Relaxed crystal structures

HgTiTeO6 (P312), relaxed in r2SCAN+rVV10:
{"group": "P312", "cell": {"a": 5.188, "c": 4.846}, "sites": [["Hg", "1a", 0, 0, 0], ["Ti", "1d", "1/3", "2/3", 0.5], ["Te", "1f", "2/3", "1/3", 0.5], ["O", "6l", 0.3776, 0.0053, 0.2816]]}

TlTiSbO6 (P312), relaxed in r2SCAN+rVV10:
{"group": "P312", "cell": {"a": 5.201, "c": 4.665}, "sites": [["Tl", "1a", 0, 0, 0], ["Ti", "1d", "1/3", "2/3", 0.5], ["Sb", "1f", "2/3", "1/3", 0.5], ["O", "6l", 0.3619, -0.0027, 0.2731]]}

PbTiO4 (P2/c), relaxed in r2SCAN+rVV10:
{"group": "P2/c", "cell": {"a": 4.783, "b": 5.733, "c": 5.144, "beta": 92.3}, "sites": [["Pb", "2f", 0.5, 0.6892, 0.25], ["Ti", "2e", 0, 0.165, 0.25], ["O", "4g", 0.2151, 0.9046, 0.4443], ["O", "4g", 0.256, 0.3821, 0.3985]]}

PbTiSnO6 (P42nm), relaxed in r2SCAN+rVV10:
{"group": "P4_2nm", "cell": {"a": 4.757, "c": 9.576}, "sites": [["Ti", "2a", 0, 0, 0], ["Sn", "2a", 0, 0, 0.336], ["Pb", "2a", 0, 0, 0.6676], ["O", "4c", 0.2928, 0.2928, 0.9945], ["O", "4c", 0.3046, 0.3046, 0.3484], ["O", "4c", 0.3175, 0.3175, 0.6627]]}

PbTiO4 (Cmm2), relaxed in r2SCAN+rVV10:
{"group": "Cmm2", "cell": {"a": 6.726, "b": 6.83, "c": 3.177}, "sites": [["Pb", "2a", 0, 0, 0], ["Ti", "2b", 0, 0.5, 0.4393], ["O", "4d", 0.2115, 0, 0.5003], ["O", "4e", 0, 0.319, 0.9999]]}

Pb2TiO6 (Pbcn), relaxed in r2SCAN+rVV10:
{"group": "Pbcn", "cell": {"a": 14.601, "b": 5.772, "c": 5.242}, "sites": [["Ti", "4c", 0, 0.164, 0.25], ["Pb", "8d", 0.1619, 0.3095, 0.7331], ["O", "8d", 0.0848, 0.3755, 0.3844], ["O", "8d", 0.0686, 0.0994, 0.9357], ["O", "8d", 0.2528, 0.0775, 0.5419]]}

PbTiSnO6 (P21/c), relaxed in r2SCAN+rVV10:
{"group": "P2_1/c", "cell": {"a": 5.189, "b": 14.26, "c": 5.713, "beta": 89.43}, "sites": [["Ti", "4e", 0.2539, 0.0001, 0.1613], ["Pb", "4e", 0.7416, 0.163, 0.3215], ["Sn", "4e", 0.2355, 0.1628, 0.6813], ["O", "4e", 0.3814, 0.0848, 0.3856], ["O", "4e", 0.9032, 0.0875, 0.6332], ["O", "4e", 0.9337, 0.0689, 0.1027], ["O", "4e", 0.4292, 0.072, 0.8935], ["O", "4e", 0.5495, 0.258, 0.1], ["O", "4e", 0.0674, 0.2516, 0.9195]]}

PbTiGeO6 (P21/c), relaxed in r2SCAN+rVV10:
{"group": "P2_1/c", "cell": {"a": 5.01, "b": 13.92, "c": 5.567, "beta": 89.58}, "sites": [["Pb", "4e", 0.2538, -0.0009, 0.2042], ["Ti", "4e", 0.7869, 0.174, 0.3305], ["Ge", "4e", 0.2839, 0.1718, 0.6646], ["O", "4e", 0.4731, 0.0967, 0.4261], ["O", "4e", 0.9821, 0.0993, 0.5936], ["O", "4e", 0.9087, 0.0829, 0.1184], ["O", "4e", 0.4136, 0.087, 0.894], ["O", "4e", 0.6043, 0.2591, 0.1354], ["O", "4e", 0.1219, 0.2551, 0.8865]]}

PbTiSnO6 (Pca21), relaxed in r2SCAN+rVV10:
{"group": "Pca2_1", "cell": {"a": 5.714, "b": 14.291, "c": 5.171}, "sites": [["Pb", "4a", 0.9414, 0.7585, 0.25], ["Ti", "4a", 0.0867, 0.9249, 0.7705], ["Sn", "4a", 0.0772, 0.5838, 0.7315], ["O", "4a", 0.1571, 0.8518, 0.4621], ["O", "4a", 0.8713, 0.8386, 0.9038], ["O", "4a", 0.8783, 0.007, 0.6048], ["O", "4a", 0.1623, 0.6632, 0.0475], ["O", "4a", 0.8452, 0.6737, 0.5725], ["O", "4a", 0.8571, 0.4919, 0.9007]]}

PbTiSnO6 (P-1), relaxed in r2SCAN+rVV10:
{"group": "P-1", "cell": {"a": 4.768, "b": 5.723, "c": 8.034, "alpha": 76.95, "beta": 91.57, "gamma": 90.78}, "sites": [["Sn", "1a", 0, 0, 0], ["Sn", "1e", 0.5, 0.5, 0], ["Ti", "2i", -0.0088, 0.2236, 0.332], ["Pb", "2i", 0.4983, 0.7384, 0.3412], ["O", "2i", 0.2194, 0.2355, 0.1207], ["O", "2i", 0.8056, 0.9756, 0.2238], ["O", "2i", 0.2909, 0.7435, 0.1018], ["O", "2i", 0.7392, 0.4604, 0.2256], ["O", "2i", 0.2209, 0.9177, 0.4681], ["O", "2i", 0.2518, 0.4064, 0.4327]]}
